Relaxed surfaces of Ru3Al2Ge2 (I4/mmm)

Miller indices refer to the conventional cell with roughly a = 3.1 Å, c = 20.0 Å. A slab's termination, or an adsorbate's site, needn't be the most stable one. Unless it was free, the lattice is the bulk crystal's, which may come from another functional.

A (001) slab (2 Al, 2 Ge and 3 Ru atoms), relaxed in r2SCAN:
7
Lattice="3.1062 0 0 0 3.1062 0 0 0 22.7926" pbc="T T F"
Ge 0 0 7.2
Ru 1.553 1.553 8.446
Al 0 0 10.007
Ru 1.553 1.553 11.396
Al 0 0 12.785
Ru 1.553 1.553 14.347
Ge 0 0 15.592

A (001) slab with H added as an adsorbate (8 Al, 8 Ge, 1 H and 12 Ru atoms), relaxed in r2SCAN with the first 16 atoms held:
29
Lattice="6.2124 0 0 0 6.2124 0 0 0 22.7926" pbc="T T F"
Ge 0 0 5.95
Ge 3.106 0 5.95
Ge 0 3.106 5.95
Ge 3.106 3.106 5.95
Ru 1.553 1.553 7.196
Ru 4.659 1.553 7.196
Ru 1.553 4.659 7.196
Ru 4.659 4.659 7.196
Al 0 0 8.757
Al 3.106 0 8.757
Al 0 3.106 8.757
Al 3.106 3.106 8.757
Ru 1.553 1.553 10.146
Ru 4.659 1.553 10.146
Ru 1.553 4.659 10.146
Ru 4.659 4.659 10.146
Al 0 0 11.518
Al 3.106 0 11.528
Al 0 3.106 11.528
Al 3.106 3.106 11.533
Ru 1.541 1.541 13.122
Ru 4.671 1.541 13.122
Ru 1.541 4.671 13.122
Ru 4.671 4.671 13.122
Ge 3.106 0 14.327
Ge 0 3.106 14.327
Ge 0 0 14.37
Ge 3.106 3.106 14.363
H 0 0 15.903

A (001) slab with CO added as an adsorbate (8 Al, 1 C, 8 Ge, 1 O and 12 Ru atoms), relaxed in r2SCAN with the first 16 atoms held:
30
Lattice="6.2124 0 0 0 6.2124 0 0 0 22.7926" pbc="T T F"
Ge 0 0 5.95
Ge 3.106 0 5.95
Ge 0 3.106 5.95
Ge 3.106 3.106 5.95
Ru 1.553 1.553 7.196
Ru 4.659 1.553 7.196
Ru 1.553 4.659 7.196
Ru 4.659 4.659 7.196
Al 0 0 8.757
Al 3.106 0 8.757
Al 0 3.106 8.757
Al 3.106 3.106 8.757
Ru 1.553 1.553 10.146
Ru 4.659 1.553 10.146
Ru 1.553 4.659 10.146
Ru 4.659 4.659 10.146
Al 3.115 0 11.529
Al 6.203 0 11.529
Al 3.133 3.106 11.525
Al 6.185 3.106 11.525
Ru 1.553 1.557 13.069
Ru 1.553 4.654 13.071
Ru 4.659 1.516 13.18
Ru 4.659 4.697 13.18
Ge 0.021 3.106 14.308
Ge 3.085 3.106 14.307
Ge 0.089 0 14.401
Ge 3.017 0 14.4
C 1.552 0.007 16.058
O 1.552 0.013 17.219
